Relaxed structures: In0.25Al0.6875Ga0.0625As0.75P0.25/In0.0625Al0.625Ga0.3125As on In0.5625Al0.4375P(001)

Each layer is strained to the substrate's lattice, and an alloy is one quasirandom cell.

Bulk In0.25Al0.6875Ga0.0625As0.75P0.25, strained in its (001) plane (11 Al, 12 As, 1 Ga, 4 In and 4 P atoms), relaxed in r2SCAN+rVV10:
32
Lattice="8.0624 0 0 0 8.0624 0 0 0 11.4486" pbc="T T T"
Al 4.047 4.067 0.67
Al 8.041 4.078 0.749
Al 4.056 8.022 0.661
In 8.034 8.007 0.744
As 2.033 4.135 2.07
As 5.922 -0.001 2.245
As 6.021 4.041 2.161
As 2.136 7.968 2.157
In 2.069 2.047 3.635
Ga 5.986 2.035 3.636
Al 2.04 6.025 3.596
Al 6.022 6.034 3.593
As 4.036 6.027 5.006
As 8.058 6.041 4.975
P 4.131 2.034 5.124
As 7.963 2.027 5.108
Al 4.053 0.004 6.385
Al 4.091 4.029 6.419
Al 8.047 8.021 6.436
Al 8.002 4.079 6.468
As 2.046 4.118 7.767
P 6.016 4.136 7.797
As 2.04 7.973 7.794
As 6.027 7.961 7.822
In 2.078 2.029 9.309
In 5.988 2.067 9.273
Al 2.088 6.027 9.296
Al 5.979 5.992 9.268
As 8.047 5.937 10.604
P 4.053 6.036 10.704
As 8.054 2.113 10.811
P 4.044 2.017 10.897

A superlattice of the two layers (31 Al, 43 As, 9 Ga, 8 In and 5 P atoms), relaxed in r2SCAN:
96
Lattice="8.0624 0 0 0 8.0624 0 0 0 34.1951" pbc="T T T"
Al 4.068 4.06 0.72
Al 8.019 4.055 0.722
Al 4.068 8.037 0.725
In 8.024 8.042 0.732
As 2.013 4.112 2.057
As 6.04 4.039 2.194
As 2.116 7.989 2.167
As 5.944 0.005 2.282
Al 2.028 6.019 3.578
Al 6.033 6.035 3.616
Ga 5.994 2.037 3.669
In 2.057 2.053 3.66
As 0.005 6.038 4.987
As 4.025 6.025 4.995
P 4.127 2.036 5.136
As 7.964 2.028 5.139
Al 4.088 4.034 6.422
Al 8.051 8.016 6.447
Al 4.048 8.061 6.383
Al 8.004 4.084 6.483
As 2.047 4.12 7.773
P 6.013 4.138 7.797
As 2.042 7.97 7.798
As 6.024 7.956 7.819
In 2.076 2.028 9.308
In 5.991 2.065 9.27
Al 2.088 6.027 9.296
Al 5.978 5.99 9.266
As 8.047 5.936 10.598
P 4.053 6.035 10.694
As 8.055 2.112 10.814
P 4.044 2.017 10.89
Al 4.043 4.068 12.107
Al 4.056 8.019 12.094
Al 8.045 4.081 12.193
In 8.031 8 12.191
As 2.038 4.146 13.515
As 6.016 4.043 13.589
As 2.143 7.952 13.59
As 5.913 8.058 13.68
In 2.078 2.036 15.047
Al 6.013 6.029 15.024
Ga 5.979 2.038 15.059
Al 2.051 6.03 15.055
As 8.042 6.045 16.399
As 7.968 2.017 16.498
As 4.055 6.025 16.471
P 4.128 2.031 16.551
Al 4.074 0.017 17.835
Al 8.023 8.032 17.848
Al 4.072 4.009 17.867
Al 8.024 4.06 17.851
As 2.013 4.114 19.179
As 2.02 7.978 19.168
As 6.051 4.042 19.314
As 6.045 8.051 19.306
In 2.008 2.014 20.69
Ga 6.052 2.017 20.713
Ga 2.022 6.046 20.675
Al 6.041 6.045 20.725
As 4.021 6.05 22.122
As 0.011 6.051 22.111
As 4.116 2.012 22.194
As 7.976 2.011 22.203
Ga 8.054 4.048 23.549
Ga 4.04 4.043 23.553
Al 4.041 8.049 23.557
Al 8.053 8.044 23.554
As 2.013 8.061 24.944
As 2.014 4.034 24.953
As 6.048 4.045 24.97
As 6.05 8.049 24.961
Ga 2.012 2.013 26.357
Al 6.051 2.011 26.356
Al 2.012 6.053 26.362
Al 6.05 6.052 26.359
As 4.042 6.056 27.745
As -0.001 2.014 27.78
As 4.032 2.008 27.765
As 8.05 6.049 27.761
Al 4.042 4.044 29.134
Al 8.049 4.043 29.171
Al 4.042 8.051 29.172
Al 8.05 8.052 29.18
As 2.034 4.123 30.506
As 2.018 7.972 30.543
As 6.043 0.008 30.607
As 6.025 4.028 30.572
In 2.041 2.032 32.033
Ga 6.023 2.033 32.019
Ga 2.034 6.031 32.027
Al 6.031 6.034 31.991
As 8.041 5.952 33.377
As 7.962 2.113 33.474
As 4.059 6.049 33.458
As 4.132 2.016 33.57
